Relaxed structures from a DFT study of an adlayer of CH3C on Hf/N-terminated HfN(100)

They can include metastable forms and reference structures, such as a clean host or a free molecule. Learned potentials proposed many of the starting structures, and made any amorphous part.

A slab (C6H9Hf40N40), relaxed in rev-vdW-DF2 with the first 40 atoms held:
95
Lattice="10.1277 0 0 0 10.1277 0 0 0 22.5" pbc="T T F"
N 0.01 0 6
Hf 5.074 0 6
N 3.048 1.013 6
Hf 8.112 1.013 6
Hf 1.023 2.026 6
N 6.087 2.026 6
Hf 4.061 3.038 6
N 9.125 3.038 6
N 2.035 4.051 6
Hf 7.099 4.051 6
Hf 0.01 5.064 6
N 5.074 5.064 6
Hf 3.048 6.077 6
N 8.112 6.077 6
N 1.023 7.089 6
Hf 6.087 7.089 6
N 4.061 8.102 6
Hf 9.125 8.102 6
Hf 2.035 9.115 6
N 7.099 9.115 6
Hf 0.01 0 8.265
N 5.074 0 8.265
Hf 3.048 1.013 8.265
N 8.112 1.013 8.265
N 1.023 2.026 8.265
Hf 6.087 2.026 8.265
N 4.061 3.038 8.265
Hf 9.125 3.038 8.265
Hf 2.035 4.051 8.265
N 7.099 4.051 8.265
N 0.01 5.064 8.265
Hf 5.074 5.064 8.265
N 3.048 6.077 8.265
Hf 8.112 6.077 8.265
Hf 1.023 7.089 8.265
N 6.087 7.089 8.265
Hf 4.061 8.102 8.265
N 9.125 8.102 8.265
N 2.035 9.115 8.265
Hf 7.099 9.115 8.265
N 0.011 0.006 10.546
N 3.052 1.038 10.544
Hf 8.115 1.014 10.513
Hf 1.024 2.044 10.5
Hf 4.054 3.082 10.521
Hf 7.095 4.066 10.505
Hf -0.001 5.058 10.518
Hf 3.054 6.061 10.514
Hf 6.096 7.05 10.543
N 4.073 8.088 10.541
Hf 9.117 8.088 10.516
Hf 2.045 9.123 10.544
N 7.103 9.104 10.547
Hf 5.077 10.124 10.523
N 6.081 2.032 10.552
N 9.123 3.035 10.608
N 2.035 4.054 10.624
N 5.072 5.066 10.627
N 8.113 6.081 10.611
N 1.022 7.089 10.552
Hf 0.023 0.01 12.696
Hf 3.036 0.933 12.687
Hf 6.137 1.976 12.677
N 4.06 2.985 12.737
N 7.062 3.99 12.713
N 0.091 5.203 12.725
Hf 1.069 7.218 12.678
Hf 4.019 8.172 12.675
Hf 7.133 9.188 12.69
N 1.049 2.013 12.764
Hf 9.109 3 12.832
N 3.045 6.132 12.751
N 6.088 7.157 12.757
N 9.11 8.094 12.825
N 5.089 0.006 12.856
N 8.139 1.021 12.89
Hf 1.987 4.026 12.874
Hf 8.107 5.989 12.876
N 2.028 9.144 12.93
Hf 5.053 5.068 12.96
C 3.819 3.565 14.12
C 9.88 4.659 14.068
C 6.298 6.537 14.128
H 0.044 6.55 15.195
H 3.446 1.679 15.269
C 4.08 2.604 15.265
C 0.267 5.457 15.263
C 6.143 7.496 15.291
H 6.863 8.356 15.288
H 5.135 2.251 15.357
H 5.13 7.944 15.408
H 1.356 5.366 15.458
H 3.854 3.106 16.219
H 9.889 5.112 16.178
H 6.346 6.96 16.232

A slab (C8H12Hf40N40), relaxed in rev-vdW-DF2 with the first 40 atoms held:
100
Lattice="10.1277 0 0 0 10.1277 0 0 0 22.5" pbc="T T F"
N 0.01 0 6
Hf 5.074 0 6
N 3.048 1.013 6
Hf 8.112 1.013 6
Hf 1.023 2.026 6
N 6.087 2.026 6
Hf 4.061 3.038 6
N 9.125 3.038 6
N 2.035 4.051 6
Hf 7.099 4.051 6
Hf 0.01 5.064 6
N 5.074 5.064 6
Hf 3.048 6.077 6
N 8.112 6.077 6
N 1.023 7.089 6
Hf 6.087 7.089 6
N 4.061 8.102 6
Hf 9.125 8.102 6
Hf 2.035 9.115 6
N 7.099 9.115 6
Hf 0.01 0 8.265
N 5.074 0 8.265
Hf 3.048 1.013 8.265
N 8.112 1.013 8.265
N 1.023 2.026 8.265
Hf 6.087 2.026 8.265
N 4.061 3.038 8.265
Hf 9.125 3.038 8.265
Hf 2.035 4.051 8.265
N 7.099 4.051 8.265
N 0.01 5.064 8.265
Hf 5.074 5.064 8.265
N 3.048 6.077 8.265
Hf 8.112 6.077 8.265
Hf 1.023 7.089 8.265
N 6.087 7.089 8.265
Hf 4.061 8.102 8.265
N 9.125 8.102 8.265
N 2.035 9.115 8.265
Hf 7.099 9.115 8.265
Hf 8.114 0.992 10.501
Hf 1.04 1.993 10.515
Hf 4.039 3.029 10.518
Hf 0.011 5.059 10.501
N 5.05 5.067 10.544
Hf 3.029 6.091 10.501
N 8.12 6.085 10.536
Hf 6.085 7.091 10.522
Hf 9.14 8.115 10.497
Hf 2.03 9.127 10.49
Hf 5.038 10.104 10.52
N 0.006 0.006 10.625
N 3.053 1.012 10.626
N 6.071 2.002 10.562
N 9.132 3.02 10.551
Hf 7.089 4.047 10.574
N 2.033 4.052 10.615
N 1.018 7.085 10.626
N 4.061 8.095 10.614
N 7.098 9.104 10.611
N 0.986 2.122 12.72
Hf 6.103 2.08 12.692
Hf 9.027 3.053 12.684
Hf 5.172 5.006 12.682
Hf 8.054 5.94 12.671
N 3.167 6.038 12.694
N 9.076 7.942 12.679
N 2.015 9.11 12.658
N 5.172 10.107 12.734
N 8.107 1.014 12.773
N 4.032 3.036 12.81
Hf 2.011 4.137 12.795
N 10.106 5.045 12.765
N 6.087 7.103 12.827
Hf 4.004 8.111 12.849
Hf 7.196 9.111 12.79
Hf 1.011 7.142 12.873
Hf 0.051 10.126 12.943
Hf 3.036 0.986 12.957
N 7.086 4.008 12.991
C 1.195 1.556 14.12
C 2.618 6.194 14.066
C 9.26 8.448 14.065
C 4.554 9.931 14.111
H 4.119 4.905 15.103
H 7.896 6.988 15.071
C 3.566 5.873 15.222
C 8.888 7.493 15.202
C 0.757 2.464 15.26
H 9.798 2.742 15.258
H 6.378 9.316 15.266
C 5.526 10.046 15.274
H 5.987 0.921 15.418
H 1.314 3.426 15.37
H 4.326 6.647 15.45
H 9.627 6.697 15.419
H 2.981 5.746 16.147
H 8.782 8.069 16.135
H 0.909 1.931 16.212
H 4.988 9.829 16.21

A slab (C8H12Hf40N40), relaxed in rev-vdW-DF2 with the first 40 atoms held:
100
Lattice="10.1277 0 0 0 10.1277 0 0 0 22.5" pbc="T T F"
N 0.01 0 6
Hf 5.074 0 6
N 3.048 1.013 6
Hf 8.112 1.013 6
Hf 1.023 2.026 6
N 6.087 2.026 6
Hf 4.061 3.038 6
N 9.125 3.038 6
N 2.035 4.051 6
Hf 7.099 4.051 6
Hf 0.01 5.064 6
N 5.074 5.064 6
Hf 3.048 6.077 6
N 8.112 6.077 6
N 1.023 7.089 6
Hf 6.087 7.089 6
N 4.061 8.102 6
Hf 9.125 8.102 6
Hf 2.035 9.115 6
N 7.099 9.115 6
Hf 0.01 0 8.265
N 5.074 0 8.265
Hf 3.048 1.013 8.265
N 8.112 1.013 8.265
N 1.023 2.026 8.265
Hf 6.087 2.026 8.265
N 4.061 3.038 8.265
Hf 9.125 3.038 8.265
Hf 2.035 4.051 8.265
N 7.099 4.051 8.265
N 0.01 5.064 8.265
Hf 5.074 5.064 8.265
N 3.048 6.077 8.265
Hf 8.112 6.077 8.265
Hf 1.023 7.089 8.265
N 6.087 7.089 8.265
Hf 4.061 8.102 8.265
N 9.125 8.102 8.265
N 2.035 9.115 8.265
Hf 7.099 9.115 8.265
Hf 5.09 -0.001 10.537
Hf 8.113 1.002 10.514
Hf 1.018 2.032 10.489
N 6.079 2.041 10.528
Hf 4.053 3.064 10.495
Hf 7.099 4.062 10.489
Hf 10.113 5.068 10.535
Hf 3.034 6.078 10.5
Hf 6.109 7.061 10.539
Hf 2.033 9.128 10.486
N 7.119 9.095 10.534
N 0.013 0 10.566
N 3.049 1.026 10.572
N 9.128 3.038 10.588
N 2.036 4.052 10.642
N 5.068 5.073 10.609
N 8.111 6.065 10.633
N 1.018 7.098 10.603
N 4.056 8.102 10.55
Hf 9.133 8.079 10.572
Hf 3.039 1.037 12.736
Hf 6.174 1.966 12.652
N 4.177 2.998 12.676
N 7.068 3.987 12.686
Hf 4.035 8.183 12.676
Hf 7.034 9.211 12.662
Hf 0.043 0.006 12.767
N 1.008 2.009 12.755
Hf 9.128 2.969 12.804
N 0.082 5.15 12.762
Hf 5.004 5.066 12.845
N 3.049 6.134 12.797
N 6.055 7.13 12.769
Hf 1.12 7.204 12.797
N 8.99 8.086 12.781
N 2.103 9.195 12.764
N 5.054 0.037 12.893
N 8.144 0.989 12.901
Hf 2.01 4.034 12.867
Hf 8.071 5.905 12.986
C 3.687 3.238 14.049
C 9.749 8.243 14.048
C 9.687 4.673 14.11
C 6.235 6.487 14.133
H 5.645 2.966 15.073
C 4.556 2.735 15.199
H 4.534 7.472 15.184
C 0.385 5.054 15.333
C 5.633 7.265 15.287
C 8.974 8.349 15.343
H 8.173 9.126 15.326
H 4.484 1.651 15.419
H 1.388 4.577 15.417
H 0.541 6.15 15.427
H 6.112 8.242 15.507
H 8.489 7.403 15.66
H 4.268 3.256 16.127
H 9.66 8.652 16.15
H 9.968 4.727 16.233
H 5.714 6.669 16.21

A slab (C8H12Hf40N40), relaxed in rev-vdW-DF2 with the first 40 atoms held:
100
Lattice="10.1277 0 0 0 10.1277 0 0 0 22.5" pbc="T T F"
N 0.01 0 6
Hf 5.074 0 6
N 3.048 1.013 6
Hf 8.112 1.013 6
Hf 1.023 2.026 6
N 6.087 2.026 6
Hf 4.061 3.038 6
N 9.125 3.038 6
N 2.035 4.051 6
Hf 7.099 4.051 6
Hf 0.01 5.064 6
N 5.074 5.064 6
Hf 3.048 6.077 6
N 8.112 6.077 6
N 1.023 7.089 6
Hf 6.087 7.089 6
N 4.061 8.102 6
Hf 9.125 8.102 6
Hf 2.035 9.115 6
N 7.099 9.115 6
Hf 0.01 0 8.265
N 5.074 0 8.265
Hf 3.048 1.013 8.265
N 8.112 1.013 8.265
N 1.023 2.026 8.265
Hf 6.087 2.026 8.265
N 4.061 3.038 8.265
Hf 9.125 3.038 8.265
Hf 2.035 4.051 8.265
N 7.099 4.051 8.265
N 0.01 5.064 8.265
Hf 5.074 5.064 8.265
N 3.048 6.077 8.265
Hf 8.112 6.077 8.265
Hf 1.023 7.089 8.265
N 6.087 7.089 8.265
Hf 4.061 8.102 8.265
N 9.125 8.102 8.265
N 2.035 9.115 8.265
Hf 7.099 9.115 8.265
Hf 8.112 1.003 10.505
Hf 1.018 2.031 10.487
N 6.073 2.04 10.539
Hf 4.027 3.048 10.508
Hf 7.097 4.06 10.482
Hf 10.122 5.067 10.537
Hf 3.033 6.072 10.508
Hf 6.116 7.061 10.544
N 4.057 8.098 10.549
Hf 2.032 9.131 10.489
N 7.117 9.099 10.532
Hf 5.082 10.127 10.527
N 0.007 0 10.563
N 3.048 1.028 10.566
N 9.122 3.038 10.589
N 2.034 4.05 10.638
N 5.065 5.072 10.593
N 8.116 6.064 10.629
N 1.022 7.095 10.609
Hf 9.135 8.081 10.57
N 0.982 1.992 12.709
Hf 6.136 1.992 12.666
N 4.116 3.075 12.718
N 7.073 3.984 12.692
Hf 4.035 8.177 12.678
Hf 7.02 9.225 12.655
Hf 0.042 0.001 12.756
Hf 3.042 1.019 12.777
Hf 9.104 2.971 12.803
Hf 5.081 5.09 12.777
N 0.086 5.189 12.765
N 3.059 6.095 12.837
Hf 1.13 7.204 12.805
N 6.072 7.169 12.773
N 8.984 8.097 12.77
N 2.096 9.186 12.779
N 5.047 0.043 12.882
N 8.126 0.999 12.878
Hf 1.981 4.004 12.887
Hf 8.091 5.915 12.962
C 9.729 8.228 14.04
C 3.501 2.867 14.083
C 9.791 4.611 14.089
C 6.264 6.499 14.113
H 5.318 2.21 15.202
C 4.479 2.954 15.245
H 4.533 7.411 15.176
C 0.388 5.102 15.337
C 5.634 7.224 15.284
C 8.947 8.377 15.328
H 8.141 9.148 15.276
H 4.956 3.946 15.406
H 1.443 4.763 15.442
H 0.4 6.207 15.428
H 6.093 8.202 15.537
H 8.464 7.445 15.682
H 9.627 8.717 16.126
H 3.95 2.717 16.182
H 9.995 4.701 16.221
H 5.719 6.603 16.191

A slab (C10H15Hf40N40), relaxed in rev-vdW-DF2 with the first 40 atoms held:
105
Lattice="10.1277 0 0 0 10.1277 0 0 0 22.5" pbc="T T F"
N 0.01 0 6
Hf 5.074 0 6
N 3.048 1.013 6
Hf 8.112 1.013 6
Hf 1.023 2.026 6
N 6.087 2.026 6
Hf 4.061 3.038 6
N 9.125 3.038 6
N 2.035 4.051 6
Hf 7.099 4.051 6
Hf 0.01 5.064 6
N 5.074 5.064 6
Hf 3.048 6.077 6
N 8.112 6.077 6
N 1.023 7.089 6
Hf 6.087 7.089 6
N 4.061 8.102 6
Hf 9.125 8.102 6
Hf 2.035 9.115 6
N 7.099 9.115 6
Hf 0.01 0 8.265
N 5.074 0 8.265
Hf 3.048 1.013 8.265
N 8.112 1.013 8.265
N 1.023 2.026 8.265
Hf 6.087 2.026 8.265
N 4.061 3.038 8.265
Hf 9.125 3.038 8.265
Hf 2.035 4.051 8.265
N 7.099 4.051 8.265
N 0.01 5.064 8.265
Hf 5.074 5.064 8.265
N 3.048 6.077 8.265
Hf 8.112 6.077 8.265
Hf 1.023 7.089 8.265
N 6.087 7.089 8.265
Hf 4.061 8.102 8.265
N 9.125 8.102 8.265
N 2.035 9.115 8.265
Hf 7.099 9.115 8.265
Hf 5.076 0.008 10.517
Hf 8.116 1.004 10.499
N 6.085 2.047 10.542
Hf 4.036 3.065 10.514
Hf 7.101 4.075 10.482
Hf 10.119 5.057 10.533
Hf 3.046 6.059 10.481
Hf 6.115 7.056 10.517
N 4.051 8.096 10.546
Hf 9.127 8.088 10.543
Hf 2.019 9.131 10.452
N 7.105 9.101 10.54
N 0.006 0.009 10.574
N 3.039 1.018 10.587
Hf 1.029 2.017 10.565
N 9.117 3.035 10.613
N 2.037 4.052 10.647
N 5.071 5.065 10.6
N 8.118 6.071 10.632
N 1.022 7.089 10.594
Hf 6.1 1.984 12.665
N 4.071 2.98 12.719
N 7.054 4.005 12.697
N 0.095 5.134 12.749
N 6.067 7.152 12.732
Hf 4.034 8.14 12.658
N 2.096 9.089 12.652
Hf 7.008 9.236 12.658
Hf 3.039 0.914 12.809
N 0.982 2.098 12.803
Hf 9.028 3.023 12.816
N 3.05 6.14 12.764
Hf 1.101 7.181 12.782
N 8.946 8.139 12.76
Hf 0.041 10.076 12.817
N 5.033 0.01 12.914
N 8.129 1.018 12.868
Hf 2.087 4.121 12.882
Hf 5.096 5.059 12.872
Hf 8.127 6.01 12.984
C 9.69 8.065 14.044
C 1.276 1.331 14.09
C 3.881 3.575 14.099
C 9.709 4.68 14.096
C 6.275 6.563 14.12
H 5.437 2.429 15.215
C 5.646 7.356 15.25
H 4.536 7.506 15.157
H 8.247 9.239 15.244
C 4.354 2.716 15.256
H 1.445 4.751 15.347
C 0.389 5.111 15.309
C 8.962 8.387 15.334
H 3.783 1.77 15.4
H 0.429 6.212 15.434
H 6.076 8.364 15.435
C 0.927 1.877 15.454
H 10.012 2.239 15.555
H 1.586 2.69 15.81
H 8.388 7.539 15.754
H 9.695 8.698 16.096
H 1.04 1.045 16.169
H 4.258 3.289 16.192
H 10.05 4.694 16.216
H 5.763 6.795 16.191

A slab (C10H15Hf40N40), relaxed in rev-vdW-DF2 with the first 40 atoms held:
105
Lattice="10.1277 0 0 0 10.1277 0 0 0 22.5" pbc="T T F"
N 0.01 0 6
Hf 5.074 0 6
N 3.048 1.013 6
Hf 8.112 1.013 6
Hf 1.023 2.026 6
N 6.087 2.026 6
Hf 4.061 3.038 6
N 9.125 3.038 6
N 2.035 4.051 6
Hf 7.099 4.051 6
Hf 0.01 5.064 6
N 5.074 5.064 6
Hf 3.048 6.077 6
N 8.112 6.077 6
N 1.023 7.089 6
Hf 6.087 7.089 6
N 4.061 8.102 6
Hf 9.125 8.102 6
Hf 2.035 9.115 6
N 7.099 9.115 6
Hf 0.01 0 8.265
N 5.074 0 8.265
Hf 3.048 1.013 8.265
N 8.112 1.013 8.265
N 1.023 2.026 8.265
Hf 6.087 2.026 8.265
N 4.061 3.038 8.265
Hf 9.125 3.038 8.265
Hf 2.035 4.051 8.265
N 7.099 4.051 8.265
N 0.01 5.064 8.265
Hf 5.074 5.064 8.265
N 3.048 6.077 8.265
Hf 8.112 6.077 8.265
Hf 1.023 7.089 8.265
N 6.087 7.089 8.265
Hf 4.061 8.102 8.265
N 9.125 8.102 8.265
N 2.035 9.115 8.265
Hf 7.099 9.115 8.265
Hf 5.078 0.001 10.486
Hf 8.123 1.02 10.497
Hf 1.017 2.03 10.508
Hf 4.054 3.036 10.463
Hf 7.085 4.072 10.531
Hf 0 5.058 10.515
Hf 3.071 6.033 10.521
Hf 9.139 8.101 10.508
Hf 2.042 9.108 10.474
N 0.019 0.013 10.592
N 3.039 1.007 10.586
N 6.08 2.03 10.581
N 9.122 3.044 10.61
N 2.029 4.053 10.606
N 5.068 5.053 10.629
N 8.119 6.089 10.634
N 1.032 7.081 10.587
Hf 6.116 7.071 10.552
N 4.067 8.093 10.563
N 7.11 9.116 10.565
N 4.061 2.977 12.643
N 0.841 2.096 12.709
N 5.98 7.068 12.737
Hf 4.023 8.189 12.667
N 9.077 8.275 12.704
N 2.086 9.103 12.72
Hf 7.041 9.218 12.736
Hf 3.078 1.002 12.797
N 8.136 0.974 12.774
Hf 6.055 1.993 12.785
Hf 8.949 3.045 12.768
Hf 2.044 3.976 12.837
N 7.131 4.313 12.769
N 0.022 5.012 12.806
N 3.026 6.1 12.773
Hf 1.045 7.09 12.772
Hf 0.135 10.106 12.79
N 5.052 0.014 12.88
Hf 5.018 4.902 12.922
Hf 8.248 6.241 12.907
C 1.434 1.785 14.036
C 6.897 3.581 14.038
C 6.645 7.38 14.025
C 9.643 7.917 14.026
C 3.237 5.427 14.136
H 9.69 1.874 15.238
C 0.636 2.182 15.27
C 7.506 4.187 15.292
H 7.363 5.288 15.349
C 2.621 6.134 15.331
H 1.51 6.218 15.306
C 5.796 7.384 15.282
H 4.939 8.104 15.259
C 9.192 8.659 15.271
H 8.101 8.832 15.312
H 8.6 4.022 15.415
H 9.68 9.645 15.439
H 0.643 3.266 15.509
H 3.006 7.156 15.529
H 5.359 6.402 15.55
H 6.409 7.713 16.137
H 1.058 1.677 16.153
H 7.038 3.745 16.186
H 2.843 5.544 16.236
H 9.464 8.061 16.157

A slab (C10H15Hf40N40), relaxed in rev-vdW-DF2 with the first 40 atoms held:
105
Lattice="10.1277 0 0 0 10.1277 0 0 0 22.5" pbc="T T F"
N 0.01 0 6
Hf 5.074 0 6
N 3.048 1.013 6
Hf 8.112 1.013 6
Hf 1.023 2.026 6
N 6.087 2.026 6
Hf 4.061 3.038 6
N 9.125 3.038 6
N 2.035 4.051 6
Hf 7.099 4.051 6
Hf 0.01 5.064 6
N 5.074 5.064 6
Hf 3.048 6.077 6
N 8.112 6.077 6
N 1.023 7.089 6
Hf 6.087 7.089 6
N 4.061 8.102 6
Hf 9.125 8.102 6
Hf 2.035 9.115 6
N 7.099 9.115 6
Hf 0.01 0 8.265
N 5.074 0 8.265
Hf 3.048 1.013 8.265
N 8.112 1.013 8.265
N 1.023 2.026 8.265
Hf 6.087 2.026 8.265
N 4.061 3.038 8.265
Hf 9.125 3.038 8.265
Hf 2.035 4.051 8.265
N 7.099 4.051 8.265
N 0.01 5.064 8.265
Hf 5.074 5.064 8.265
N 3.048 6.077 8.265
Hf 8.112 6.077 8.265
Hf 1.023 7.089 8.265
N 6.087 7.089 8.265
Hf 4.061 8.102 8.265
N 9.125 8.102 8.265
N 2.035 9.115 8.265
Hf 7.099 9.115 8.265
Hf 5.101 0.021 10.513
Hf 8.1 1.03 10.536
Hf 1.011 2.029 10.457
Hf 4.054 3.039 10.518
Hf 7.093 4.026 10.503
Hf 0.034 5.025 10.531
Hf 3.068 6.068 10.546
Hf 6.095 7.114 10.485
Hf 9.137 8.115 10.484
Hf 2.046 9.108 10.483
N 0.006 0.005 10.572
N 3.043 1.016 10.593
N 6.087 2.032 10.643
N 9.119 3.049 10.597
N 2.038 4.048 10.618
N 5.083 5.069 10.593
N 8.114 6.072 10.567
N 1.038 7.078 10.554
N 4.062 8.105 10.572
N 7.107 9.128 10.594
N 1.032 1.999 12.63
N 4.093 3.25 12.731
Hf 8.085 6.114 12.671
Hf 0.966 7.188 12.656
N 5.008 10.084 12.688
Hf 2.932 0.98 12.769
N 7.967 1.135 12.757
Hf 9.17 2.991 12.824
N 7.092 4.075 12.842
N 10.111 5.117 12.754
Hf 5.178 5.209 12.777
N 2.902 6.077 12.767
N 6.181 7.176 12.765
Hf 4.095 8.06 12.769
N 9.134 8.081 12.803
Hf 7.194 9.121 12.842
Hf 0.044 10.121 12.775
Hf 5.905 2.024 12.93
Hf 2.006 3.933 12.939
N 2.038 9.106 12.861
C 5.618 0.022 14.046
C 8.673 0.894 14.039
C 3.773 2.578 14.019
C 3.658 6.19 14.04
C 0.196 4.479 14.12
H 5.645 2.78 15.237
C 4.553 3.062 15.224
H 8.595 5.37 15.207
H 4.333 8.728 15.219
C 4.703 9.782 15.204
H 3.806 0.307 15.307
H 4.532 4.164 15.347
C 9.704 5.224 15.285
C 2.89 6.326 15.338
H 2.097 7.112 15.318
C 8.117 1.323 15.382
H 7.676 2.344 15.387
H 0.006 6.226 15.501
H 2.395 5.395 15.676
H 7.352 0.648 15.802
H 8.958 1.359 16.093
H 4.152 2.6 16.139
H 3.586 6.632 16.137
H 5.264 9.879 16.15
H 9.838 4.631 16.205

A slab (C12H18Hf40N40), relaxed in rev-vdW-DF2 with the first 40 atoms held:
110
Lattice="10.1277 0 0 0 10.1277 0 0 0 22.5" pbc="T T F"
N 0.01 0 6
Hf 5.074 0 6
N 3.048 1.013 6
Hf 8.112 1.013 6
Hf 1.023 2.026 6
N 6.087 2.026 6
Hf 4.061 3.038 6
N 9.125 3.038 6
N 2.035 4.051 6
Hf 7.099 4.051 6
Hf 0.01 5.064 6
N 5.074 5.064 6
Hf 3.048 6.077 6
N 8.112 6.077 6
N 1.023 7.089 6
Hf 6.087 7.089 6
N 4.061 8.102 6
Hf 9.125 8.102 6
Hf 2.035 9.115 6
N 7.099 9.115 6
Hf 0.01 0 8.265
N 5.074 0 8.265
Hf 3.048 1.013 8.265
N 8.112 1.013 8.265
N 1.023 2.026 8.265
Hf 6.087 2.026 8.265
N 4.061 3.038 8.265
Hf 9.125 3.038 8.265
Hf 2.035 4.051 8.265
N 7.099 4.051 8.265
N 0.01 5.064 8.265
Hf 5.074 5.064 8.265
N 3.048 6.077 8.265
Hf 8.112 6.077 8.265
Hf 1.023 7.089 8.265
N 6.087 7.089 8.265
Hf 4.061 8.102 8.265
N 9.125 8.102 8.265
N 2.035 9.115 8.265
Hf 7.099 9.115 8.265
Hf 4.055 3.059 10.447
Hf 5.071 0.004 10.471
Hf 8.129 0.986 10.529
Hf 1.039 2.003 10.54
Hf 7.056 4.04 10.505
Hf 0.028 5.055 10.478
Hf 3.073 6.064 10.543
Hf 6.065 7.1 10.526
Hf 9.132 8.122 10.461
Hf 2.007 9.104 10.516
N 3.046 1.018 10.591
N 6.085 2.022 10.59
N 9.126 3.03 10.594
N 2.036 4.053 10.569
N 5.074 5.071 10.609
N 8.12 6.084 10.558
N 1.025 7.077 10.614
N 4.062 8.105 10.623
N 7.1 9.115 10.599
N 0.011 10.121 10.623
N 4.085 3.03 12.609
Hf 8.214 6.082 12.633
Hf 9.142 3.093 12.699
N 7.154 4.096 12.688
N 9.105 8.027 12.684
N 2.112 9.155 12.71
N 5.059 0.104 12.773
Hf 3.079 1.115 12.79
N 8.056 1.09 12.808
N 0.902 1.952 12.781
Hf 6.008 2.058 12.776
N 0.032 5.048 12.844
N 3.083 6.196 12.818
N 6.18 6.982 12.777
Hf 1.001 7.054 12.829
Hf 4.119 8.228 12.825
Hf 7.077 9.106 12.825
Hf 2.05 4.021 12.851
Hf 5.01 4.986 12.928
Hf 10.082 9.967 12.952
C 8.312 0.364 14.131
C 1.637 2.213 14.088
C 6.608 3.824 14.067
C 3.14 5.402 14.136
C 5.786 7.636 14.071
C 1.552 8.852 14.091
H 8.501 3.393 15.182
C 7.601 4.055 15.189
H 3.488 8.725 15.235
C 2.492 9.227 15.229
H 2.692 0.193 15.292
H 8.002 5.087 15.274
C 7.685 0.806 15.435
H 6.657 1.224 15.351
C 0.945 2.045 15.421
H 7.495 7.139 15.388
C 6.381 7.17 15.377
C 2.963 6.027 15.497
H 0.532 1.032 15.601
H 0.126 2.766 15.61
H 6.022 6.178 15.713
H 1.978 6.504 15.671
H 3.737 6.765 15.77
H 8.276 1.54 16.012
H 7.599 10.043 16.079
H 1.693 2.247 16.205
H 7.12 3.84 16.157
H 3.038 5.199 16.221
H 6.101 7.895 16.159
H 2.037 8.943 16.191

A slab (C12H18Hf40N40), relaxed in rev-vdW-DF2 with the first 40 atoms held:
110
Lattice="10.1277 0 0 0 10.1277 0 0 0 22.5" pbc="T T F"
N 0.01 0 6
Hf 5.074 0 6
N 3.048 1.013 6
Hf 8.112 1.013 6
Hf 1.023 2.026 6
N 6.087 2.026 6
Hf 4.061 3.038 6
N 9.125 3.038 6
N 2.035 4.051 6
Hf 7.099 4.051 6
Hf 0.01 5.064 6
N 5.074 5.064 6
Hf 3.048 6.077 6
N 8.112 6.077 6
N 1.023 7.089 6
Hf 6.087 7.089 6
N 4.061 8.102 6
Hf 9.125 8.102 6
Hf 2.035 9.115 6
N 7.099 9.115 6
Hf 0.01 0 8.265
N 5.074 0 8.265
Hf 3.048 1.013 8.265
N 8.112 1.013 8.265
N 1.023 2.026 8.265
Hf 6.087 2.026 8.265
N 4.061 3.038 8.265
Hf 9.125 3.038 8.265
Hf 2.035 4.051 8.265
N 7.099 4.051 8.265
N 0.01 5.064 8.265
Hf 5.074 5.064 8.265
N 3.048 6.077 8.265
Hf 8.112 6.077 8.265
Hf 1.023 7.089 8.265
N 6.087 7.089 8.265
Hf 4.061 8.102 8.265
N 9.125 8.102 8.265
N 2.035 9.115 8.265
Hf 7.099 9.115 8.265
Hf 5.086 0.005 10.449
Hf 8.075 1.002 10.531
Hf 1.028 2.019 10.473
Hf 4.103 3.034 10.544
Hf 0.013 5.059 10.452
Hf 3.061 6.056 10.489
Hf 6.095 7.071 10.533
Hf 9.116 8.08 10.542
Hf 2.031 9.113 10.475
N 3.055 1.024 10.561
N 6.093 2.017 10.614
N 9.124 3.035 10.601
N 2.045 4.043 10.584
Hf 7.094 4.05 10.558
N 8.117 6.069 10.606
N 1.024 7.09 10.58
N 4.064 8.1 10.588
N 7.1 9.105 10.615
N 0.008 10.121 10.58
N 5.069 5.066 10.654
N 5.06 10.121 12.615
Hf 0.106 0.068 12.684
Hf 3.061 0.988 12.746
N 8.177 1.029 12.741
N 6.962 4.026 12.749
N 0.102 5.014 12.653
N 3.018 6.175 12.671
N 4.075 3.11 12.758
Hf 9.198 3.079 12.795
Hf 1.986 4.019 12.784
N 6.284 6.998 12.796
Hf 1 7.057 12.773
Hf 4.027 8.226 12.759
N 9.155 8.234 12.784
Hf 6.056 1.915 12.937
N 1.049 2.037 12.864
Hf 4.986 5.214 12.92
Hf 8.276 5.957 12.879
N 2.027 9.119 12.857
Hf 6.993 9.091 12.89
C 2.975 5.552 14.03
C 5.569 7.408 14.041
C 7.623 0.689 14.123
C 4.197 2.382 14.088
C 7.697 4.129 14.064
C 9.278 7.472 14.071
C 2.669 6.462 15.21
H 1.642 6.891 15.248
H 9.511 0.683 15.32
C 8.495 1.136 15.28
H 8.651 2.237 15.318
C 6.885 4.01 15.339
H 3.377 7.31 15.328
C 3.641 2.904 15.4
H 2.544 3.088 15.415
H 5.961 4.63 15.352
H 7.136 6.682 15.409
C 6.169 7.212 15.426
C 9.479 8.173 15.392
H 0.208 8.885 15.422
H 6.554 2.982 15.586
H 4.111 3.823 15.793
H 8.594 8.721 15.753
H 6.34 8.18 15.931
H 3.822 2.108 16.142
H 2.737 5.862 16.134
H 5.485 6.648 16.086
H 9.702 7.401 16.148
H 8.018 0.854 16.233
H 7.49 4.379 16.184
